Relaxed structures: amorphous B40Zr33Cu20Mo7

A learned potential made each cell by melting and quenching, and DFT then relaxed it at 0 K.

A cell of the glass, with its volume free (40 B, 20 Cu, 7 Mo and 33 Zr atoms), relaxed in r2SCAN:
100
Lattice="11.0649 0 0 0 11.0649 0 0 0 11.0649" pbc="T T T"
Cu 7.494 2.497 0.192
Zr 4.547 2.359 0.546
Zr 2.399 4.762 0.538
Zr 7.091 5.201 0.513
B 8.859 6.944 0.499
Zr 4.078 7.526 0.624
Mo 10.851 10.717 0.569
Zr 0.185 7.625 0.814
B 5.946 9.501 0.777
B 4.756 10.72 0.896
Zr 8.504 9.544 1.051
B 2.29 2.286 1.412
B 0.708 3.244 1.375
B 9.597 5.73 1.393
B 0.726 1.513 1.463
B 4.793 4.686 1.476
Zr 9.482 2.081 1.798
B 2.025 6.646 1.834
Zr 2.457 10.848 1.809
Cu 6.707 7.955 2.165
B 2.239 8.328 2.303
Cu 6.497 3.406 2.404
B 0.112 0.495 2.689
B 3.404 1.757 2.697
Mo 0.337 5.158 2.716
Zr 6.075 0.669 2.766
Cu 8.617 4.521 2.801
Cu 5.816 5.855 2.834
Mo 4.593 9.251 2.776
B 9.578 10.917 2.907
Mo 11.05 9.294 2.961
B 1.042 7.291 3.139
Zr 9.239 7.136 3.182
Zr 1.282 2.438 3.621
Zr 4.171 3.694 3.675
Zr 3.326 6.596 3.78
B 7.628 2.711 3.928
Cu 8.549 0.951 4.405
Cu 9.65 3.079 4.465
B 1.784 4.623 4.519
Mo 2.088 8.969 4.499
Zr 8.093 9.439 4.54
B 9.85 5.255 4.562
Cu 6.015 7.453 4.587
B 5.674 10.114 4.57
B 6.097 2.552 4.747
Zr 3.664 0.506 4.774
B 0.154 4.296 4.89
B 4.439 8.896 4.869
Zr 7.08 4.963 5.122
Zr 0.032 0.084 5.188
B 10.749 8.77 5.165
B 2.965 4.76 5.626
Zr 0.745 6.569 5.746
Cu 9.068 6.839 5.826
Cu 4.593 5.801 6.021
B 5.843 9.021 6.004
Cu 7.766 2.516 6.162
B 2.105 10.342 6.309
B 7.267 7.875 6.403
Zr 6.373 0.323 6.497
B 0.934 9.056 6.518
B 2.03 0.947 6.575
Zr 1.442 3.2 6.772
Zr 4.774 3.162 6.77
Zr 9.683 4.387 6.841
Cu 9.002 0.402 6.924
Zr 3.483 8.358 6.95
B 5.958 6.927 7.043
Zr 9.66 8.834 7.296
B 7.314 4.049 7.411
B 6.037 5.136 7.373
Cu 3.803 -0.001 7.457
Cu 2.578 5.476 7.545
B 10.265 6.507 7.97
B 0.392 5.274 8.08
B 2.755 1.585 8.16
Zr 0.862 10.796 8.39
Zr 7.814 6.305 8.45
B 0.006 3.626 8.612
Zr 6.024 8.939 8.577
Cu 4.755 1.643 8.942
Zr 8.959 2.331 8.91
Zr 4.638 6.197 8.988
Zr 1.297 7.293 9.022
Cu 3.372 3.637 9.209
B 1.459 4.533 9.222
Mo 6.228 3.799 9.285
Cu 8.962 10.433 9.26
B 3.611 8.416 9.465
Cu 9.491 8.035 9.847
B 10.344 0.772 9.916
Mo 3.946 10.495 9.955
Zr 1.217 2.197 10.215
Zr 6.588 0.274 10.373
Zr 10.371 4.974 10.376
Cu 1.845 9.384 10.56
B 4.764 4.722 10.846
Cu 6.97 7.783 10.761
B 8.943 0.745 10.877

A cell of the glass, with its volume free (40 B, 20 Cu, 7 Mo and 33 Zr atoms), relaxed in r2SCAN:
100
Lattice="11.0158 0 0 0 11.0158 0 0 0 11.0158" pbc="T T T"
B 10.099 1.535 0.047
Mo 7.946 1.806 0.029
B 5.306 9.202 0.006
B 9.424 10.989 0.042
B 1.118 8.718 0.071
Cu 4.188 5.385 0.23
Zr 0.93 0.227 0.413
Mo 8.457 5.955 0.383
Cu 5.06 2.368 0.562
B 2.451 9.512 0.682
Zr 10.543 3.807 0.877
Cu 1.892 5.376 1.075
Zr 9.81 8.748 1.109
B 8.139 10.689 1.183
B 4.055 9.243 1.264
B 3.043 1.512 1.443
B 6.244 5.766 1.355
B 10.384 6.223 1.595
Zr 6.923 8.198 1.698
Cu 4.449 7.131 1.824
Zr 5.767 0.086 2.143
B 7.897 1.075 2.074
Cu 4.697 4.13 2.226
Zr 1.761 7.895 2.189
Zr 7.375 3.392 2.309
Cu 2.173 3.283 2.394
B 9.2 5.116 2.453
B 9.003 6.868 2.475
Zr 10.149 1.399 2.628
B 7.557 5.881 2.55
Mo 2.638 10.678 2.605
B 4.555 9.158 2.927
Cu 8.432 10.232 3.149
Cu 4.162 1.959 3.188
Cu 3.023 5.56 3.211
B 9.628 3.67 3.348
Cu 0.027 9.873 3.28
B 7.897 1.214 3.708
Zr 0.361 5.292 3.695
Zr 5.597 5.989 4.146
Cu 1.636 1.797 4.218
Cu 3.558 8.083 4.239
B 8.688 2.599 4.344
Cu 5.964 8.703 4.463
B 1.316 10.851 4.496
Zr 9.032 8.118 4.577
Zr 8.322 5.032 4.929
Zr 3.922 10.812 4.982
Cu 7.035 10.625 5.124
Zr 6.274 2.087 5.213
Zr 9.741 0.107 5.424
Zr 3.419 3.63 5.36
Cu 3.071 6.253 5.53
B 10.765 6.694 5.47
Zr 1.248 8.563 5.699
B 6.919 7.359 5.753
Zr 10.689 2.991 5.94
B 5.982 4.327 5.861
B 10.305 5.296 6.203
B 4.753 5.328 6.479
Mo 1.163 0.471 6.626
Cu 1.23 5.476 6.682
Zr 4.385 7.9 7.121
B 3.081 10.096 7.058
B 9.082 4.868 7.218
Cu 7.753 0.514 7.281
B 1.83 3.46 7.309
Mo 6.794 5.839 7.34
B 10.476 9.691 7.268
Mo 5.424 10.664 7.425
Cu 5.377 3.474 7.598
Zr 7.491 8.806 7.56
Zr 9.994 7.181 7.714
Zr 3.418 1.537 7.803
Zr 8.015 2.969 7.982
B 1.043 2.265 8.222
B 1.722 6.999 8.158
Zr 3.452 5.136 8.449
Zr 10.048 0.719 8.636
B 3.732 9.782 8.569
Zr 10.894 4.304 8.744
Zr 1.409 9.479 8.734
B 8.494 5.155 8.849
B 7.87 6.712 9.141
Cu 6.009 1.593 9.169
B 5.176 9.186 9.214
B 1.481 0.989 9.255
B 4.497 2.93 9.482
Cu 9.813 9.275 9.488
B 9.623 2.677 9.898
B 0.322 2.222 9.988
Zr 6.333 4.383 10.143
Mo 6.017 7.254 10.05
Zr 7.224 10.222 10.099
B 8.688 4.012 10.178
B 8.318 7.951 10.237
Zr 0.449 6.691 10.325
Zr 3.315 7.791 10.274
Zr 3.95 0.11 10.521
Zr 2.468 3.048 10.582

A cell of the glass, with its volume free (40 B, 20 Cu, 7 Mo and 33 Zr atoms), relaxed in r2SCAN:
100
Lattice="11.0219 0 0 0 11.0219 0 0 0 11.0219" pbc="T T T"
B 9.228 5.43 0.149
B 5.303 8.559 0.148
Cu 2.225 0.124 0.214
Zr 10.359 0.381 0.251
B 6.982 9.156 0.262
Zr 7.03 6.716 0.376
B 5.492 2.467 0.671
B 10.042 6.942 0.66
Zr 10.767 3.568 0.783
Zr 0.756 8.782 0.786
Zr 7.585 3.761 1.005
Mo 1.249 5.945 1.015
Cu 4.312 10.273 0.98
B 1.344 1.813 1.14
Zr 4.545 4.609 1.103
Zr 6.89 0.502 1.244
Zr 3.648 7.453 1.489
B 9.156 1.976 1.781
B 1.129 0.277 1.858
Zr 8.901 8.913 2.028
B 5.983 2.554 2.248
Zr 3.689 1.688 2.32
Cu 2.048 3.767 2.253
Mo 9.132 5.678 2.332
B 10.797 7.141 2.294
Mo 6.019 8.651 2.36
B 9.248 0.386 2.478
B 6.173 5.942 2.543
B 7.464 7.069 2.73
B 10.878 10.502 2.673
B 9.278 3.437 2.765
B 2.578 5.745 2.829
B 1.5 7.325 2.774
B 5.077 10.73 2.961
Zr 2.51 10.071 3.226
B 5.844 1.233 3.324
Zr 0.179 1.94 3.324
Mo 7.983 1.872 3.674
Cu 4.452 5.954 3.733
Zr 0.443 5.349 3.903
Zr 5.805 3.641 4.314
Cu 9.192 7.006 4.27
Cu 4.554 8.913 4.335
Zr 0.192 8.538 4.402
Cu 2.696 7.374 4.536
Cu 9.665 10.887 4.484
Zr 6.893 10.42 4.626
B 1.993 1.024 4.9
B 0.704 10.844 4.877
Zr 2.66 3.62 4.953
Zr 6.784 6.612 5.013
Zr 8.895 4.159 5.144
Zr 4.439 1.038 5.283
Cu 8.706 8.85 5.507
B 0.293 3.785 5.7
Cu 4.461 5.353 6.266
Zr 2.527 10.095 6.301
B 8.653 0.053 6.383
Zr 10.803 1.597 6.369
Cu 7.518 1.975 6.392
B 2.369 1.575 6.521
B 6.751 4.277 6.469
B 0.829 5.118 6.552
Zr 5.187 8.408 6.742
Zr 9.872 6.709 6.876
B 7.673 5.636 6.982
Mo 10.652 9.747 6.993
B 10.571 4.016 7.235
Zr 2.184 6.948 7.222
Cu 5.204 2.909 7.305
B 7.276 7.252 7.412
B 3.633 1.24 7.641
Cu 7.908 9.482 7.551
Zr 5.925 0.221 7.991
Zr 2.204 3.531 7.99
Mo 8.517 3.923 8.089
B 1.452 9.178 8.124
Cu 9.148 0.682 8.302
B 0.269 8.01 8.475
B 8.048 6.307 8.606
B 4.261 7.156 8.625
Zr 1.379 0.524 8.664
Zr 5.757 5.299 8.661
Cu 10.744 2.726 9.082
Mo 6.27 8.259 9.146
Zr 10.987 5.645 9.373
B 0.352 9.488 9.393
Zr 3.398 9.18 9.525
Cu 6.354 2.808 9.725
Zr 9.261 8.387 9.708
B 8.038 5.162 9.872
Cu 2.884 6.202 9.933
Cu 7.739 10.582 9.941
Zr 4.067 1.579 10.078
B 9.271 4.034 10.134
Cu 8.591 2.006 10.25
B 4.751 7.052 10.332
B 5.644 10.14 10.308
B 1.315 2.066 10.463
Cu 2.261 3.919 10.623

A cell of the glass, with its volume free (40 B, 20 Cu, 7 Mo and 33 Zr atoms), relaxed in r2SCAN:
100
Lattice="11.0115 0 0 0 11.0115 0 0 0 11.0115" pbc="T T T"
Zr 4.011 4.276 0.073
B 4.91 1.847 0.281
B 9.943 6.106 0.328
Cu 7.117 0.98 0.436
B 0.328 2.278 0.541
Mo 1.116 5.658 0.483
Cu 8.246 4.856 0.564
Zr 4.575 8.215 0.618
B 2.15 7.57 0.672
Cu 10.375 4.075 1.403
Zr 7.46 9.514 1.394
B 3.918 2.367 1.747
Cu 0.781 0.665 1.839
Zr 6.112 6.152 1.951
Cu 10.34 9.65 2.039
Zr 6.28 2.882 2.091
Mo 1.859 3.36 2.066
Zr 2.4 9.539 2.24
Mo 4.826 0.305 2.345
Zr 9.366 1.363 2.266
Mo 3.02 6.245 2.355
B 2.755 1.153 2.499
B 4.111 4.133 2.454
Zr 9.33 6.76 2.51
B 0.778 5.251 2.643
Cu 0.788 7.461 2.58
B 7.08 0.637 2.693
B 5.476 9.03 2.806
Cu 8.422 4.199 2.866
B 4.401 7.788 3.152
B 6.449 10.258 3.53
Cu 8.663 10.247 3.751
B 2.995 0.124 3.973
Zr 10.707 3.475 4.037
B 7.392 5.553 3.964
B 5.978 1.046 4.127
Cu 1.183 1.269 4.051
B 2.749 7.884 4.086
Zr 3.856 2.418 4.344
Zr 4.856 5.597 4.599
Zr 7.087 7.901 4.557
B 2.335 9.592 4.599
Zr 10.948 9.245 4.652
Zr 1.627 5.687 4.856
Zr 4.615 9.708 5.021
Zr 7.141 3.209 5.122
Cu 7.097 10.847 5.404
Zr 9.345 5.696 5.577
Zr 10.043 1.195 5.945
B 9.316 3.411 5.856
B 8.921 9.983 5.853
Cu 1.596 2.972 6.024
B 3.314 4.183 5.966
B 5.013 3.793 6.226
B 5.267 7.454 6.249
Zr 2.206 0.296 6.387
Zr 2.371 8.146 6.536
Cu 9.237 8.145 6.532
B 10.706 3.709 6.733
Cu 3.674 5.924 6.898
Zr 5.382 1.192 7.017
Cu 8.101 0.22 7.411
B 6.159 3.343 7.406
Cu 1.408 4.997 7.51
Cu 0.105 7.226 7.618
Zr 6.853 8.808 7.632
Mo 8.461 3.198 7.831
B 4.559 7.681 7.774
Cu 8.464 6.373 7.948
Zr 6.027 5.617 8.041
Zr 10.782 10.031 7.957
Zr 3.645 3.418 8.229
B 3.117 1.155 8.536
B 9.505 1.132 8.619
Zr 0.643 2.314 8.635
B 1.767 0.198 8.82
B 9.288 8.157 8.764
Zr 3.78 9.789 8.817
Cu 6.3 0.072 9.118
B 7.842 1.314 9.067
Zr 10.396 5.205 9.194
B 5.388 7.73 9.346
Zr 2.918 6.713 9.398
B 4.535 1.372 9.536
B 7.839 4.66 9.513
B 1.821 4.527 9.63
Mo 6.279 2.859 9.659
B 1.483 9.918 9.817
Mo 8.589 10.061 9.835
B 6.247 9.185 10.033
B 5.321 6.305 10.4
Zr 7.694 7.205 10.415
B 6.405 4.961 10.545
Cu 10.887 0.251 10.568
Zr 9.12 2.525 10.575
Zr 10.873 8.303 10.742
B 2.409 8.899 10.707
B 1.337 3.465 10.844
Zr 2.591 1.094 10.992
Cu 5.066 10.741 10.99

A cell of the glass, with its volume free (40 B, 20 Cu, 7 Mo and 33 Zr atoms), relaxed in r2SCAN:
100
Lattice="11.0349 0 0 0 11.0349 0 0 0 11.0349" pbc="T T T"
B 2.503 1.295 0.059
Zr 9.508 6.974 0.203
Cu 4.582 0.692 0.331
B 3.182 4.399 0.538
Cu 4.032 7.608 0.57
Cu 0.037 2.549 0.934
Zr 7.156 10.975 0.855
B 4.695 3.731 1.126
B 7.223 7.202 1.058
B 0.605 7.948 1.089
B 8.018 8.71 1.117
Zr 2.61 9.864 1.085
Cu 5.836 8.807 1.352
Cu 1.218 4.626 1.479
Cu 0.725 0.431 1.551
B 7.557 5.704 1.683
Cu 7.677 2.225 1.998
Zr 9.413 4.181 1.976
Zr 2.727 2.369 2.14
Cu 9.543 1.066 2.214
Cu 5.255 1.893 2.242
Zr 10.15 9.479 2.186
Cu 2.15 7.379 2.266
Cu 0.008 6.477 2.366
B 4.072 7.991 2.661
Zr 3.508 5.194 3.034
Mo 6.025 6.943 3.03
Zr 6.493 4.125 3.162
Cu 7.556 9.301 3.282
Cu 0.313 2.065 3.446
B 2.814 8.905 3.452
Zr 4.868 10.13 3.538
Cu 6.78 0.934 3.746
Zr 8.795 6.824 3.676
B 8.614 10.959 3.859
B 10.268 0.312 4.028
B 4.352 2.964 4.006
B 3.972 1.325 4.181
Zr 1.644 10.746 4.34
Zr 0.243 4.508 4.433
B 5.39 5.704 4.568
B 8.864 4.594 4.697
Zr 0.846 7.529 4.765
Zr 8.798 2.224 4.968
B 4.746 4.24 5.056
Zr 3.916 7.527 5.121
Mo 9.689 9.451 5.278
B 2.244 5.487 5.578
Zr 2.592 2.796 5.651
Cu 0.152 1.417 5.821
Mo 7.183 10.522 5.805
Mo 5.646 2.325 5.922
B 9.334 5.817 5.893
B 5.335 9.131 6.03
B 9.674 7.429 6.104
Zr 6.882 4.78 6.221
Zr 4.102 0.009 6.347
B 9.349 4.201 6.401
Zr 7.174 7.744 6.443
B 0.1 10.439 6.556
B 7.458 1.368 6.741
B 1.633 0.231 6.802
B 2.497 6.699 6.763
Cu 9.115 0.411 7.419
Zr 0.551 5.497 7.39
B 5.912 9.61 7.539
B 1.422 1.86 7.646
Cu 10.581 2.885 7.602
Zr 4.024 4.799 7.683
Zr 1.49 8.708 7.68
B 4.418 2.161 7.805
Mo 8.055 2.947 7.995
B 7.525 9.795 7.993
B 2.843 2.643 8.11
Zr 4.329 7.916 8.249
B 5.823 3.079 8.267
Zr 9.671 8.905 8.302
Zr 8.718 5.744 8.449
B 6.202 6.222 8.38
Cu 0.293 0.322 8.507
B 6.467 4.594 8.731
Zr 6.268 0.671 8.755
Zr 2.918 0.28 9.03
B 10.949 7.094 9.194
B 8.084 10.316 9.585
B 10.913 5.51 9.733
Zr 6.953 8.28 9.775
B 2.673 8.921 9.794
Zr 1.372 3.222 9.866
B 3.312 4.836 9.938
Mo 4.154 2.845 10.081
Cu 9.734 3.903 10.165
Zr 9.52 1.039 10.291
Cu 4.68 9.616 10.322
Zr 1.891 6.597 10.486
Mo 0.453 9.378 10.459
B 1.041 0.585 10.562
Zr 6.972 3.137 10.748
B 8.975 9.486 10.812
Zr 5.519 5.637 10.9

A cell of the glass, with its volume free (40 B, 20 Cu, 7 Mo and 33 Zr atoms), relaxed in r2SCAN:
100
Lattice="10.9971 0 0 0 10.9971 0 0 0 10.9971" pbc="T T T"
Zr 7.332 4.722 0.053
Cu 8.751 8.944 0.125
B 10.836 9.149 0.267
Zr 0.753 0.43 0.501
Cu 2.925 1.982 0.588
Zr 10.043 3.204 0.66
Zr 1.797 5.121 0.728
Zr 6.349 10.13 1.036
B 4.341 0.689 1.163
Zr 10.201 6.846 1.544
Zr 1.759 8.442 1.478
B 3.775 10.117 1.594
B 5.649 5.528 1.729
Zr 4.49 7.791 1.694
Cu 9.41 10.729 1.805
B 3.995 5.532 1.855
Zr 7.753 2.136 2.084
Zr 4.575 3.286 2.106
Zr 7.38 7.151 2.097
B 8.893 8.923 2.242
B 10.227 1.456 2.41
B 6.841 4.54 2.422
B 8.676 4.616 2.44
B 10.419 4.645 2.421
Mo 1.206 2.975 2.468
Cu 5.558 0.898 2.974
B 0.661 5.323 3.185
Zr 2.768 0.515 3.364
Mo 2.785 5.31 3.525
B 0.4 1.015 3.623
B 8.933 8.086 3.69
Cu 4.628 9.677 3.665
B 5.909 8.105 3.828
B 7.743 4.235 3.887
B 1.006 6.85 3.911
Zr 7.599 10.099 3.879
B 9.692 0.655 4.034
B 2.77 2.928 4.002
Zr 10.98 9.306 3.969
Zr 9.922 3.071 4.089
Cu 6.243 2.921 4.309
Zr 5.6 5.704 4.325
B 4.339 2.154 4.399
B 7.437 7.717 4.504
B 1.315 2.164 4.577
Zr 9.521 6.042 4.57
B 4.005 3.833 4.751
Zr 3.06 7.658 5.025
Cu 5.391 0.667 5.436
B 9.293 10.701 5.421
B 0.579 7.392 5.507
Zr 1.265 4.376 5.609
B 3.706 5.179 5.887
Zr 8.061 1.79 6.044
Cu 7.537 4.389 5.955
Cu 3.169 10.261 5.963
Zr 0.36 0.644 6.146
Mo 2.926 1.928 6.188
Cu 7.151 6.735 6.241
Zr 5.823 9.052 6.187
B 7.791 10.487 6.258
Zr 9.144 8.573 6.582
Zr 5.223 3.142 6.856
Cu 9.806 3.864 6.87
Cu 10.815 6.348 7.077
B 9.193 10.983 7.206
B 3.04 4.167 7.27
Cu 2.306 6.296 7.361
Zr 1.189 8.821 7.47
B 2.399 0.172 7.701
Cu 3.696 8.466 7.743
Cu 4.64 0.351 7.828
Zr 5.037 6.193 7.835
B 7.072 7.939 8.075
Zr 8.427 5.798 8.261
Cu 7.542 3.187 8.383
B 5.528 8.556 8.603
Zr 7.295 10.393 8.697
Zr 10.194 1.768 8.83
Zr 2.692 2.194 8.988
Zr 0.499 4.598 9.013
B 1.327 10.883 9.018
B 8.518 8.175 9.11
Mo 10.176 10.035 9.144
Cu 3.123 4.804 9.245
Cu 5.314 3.976 9.414
B 9.169 3.905 9.604
Mo 10.679 7.486 9.701
B 4.455 7.717 9.822
Mo 2.386 7.279 9.909
B 1.201 9.348 10.073
Zr 3.662 10.062 10.121
B 8.167 2.587 10.271
B 9.628 5.423 10.342
Mo 6.571 7.633 10.267
Zr 5.816 1.664 10.359
B 8.601 6.792 10.527
Cu 8.607 0.643 10.76
B 1.177 2.847 10.797
Cu 4.633 5.766 10.851
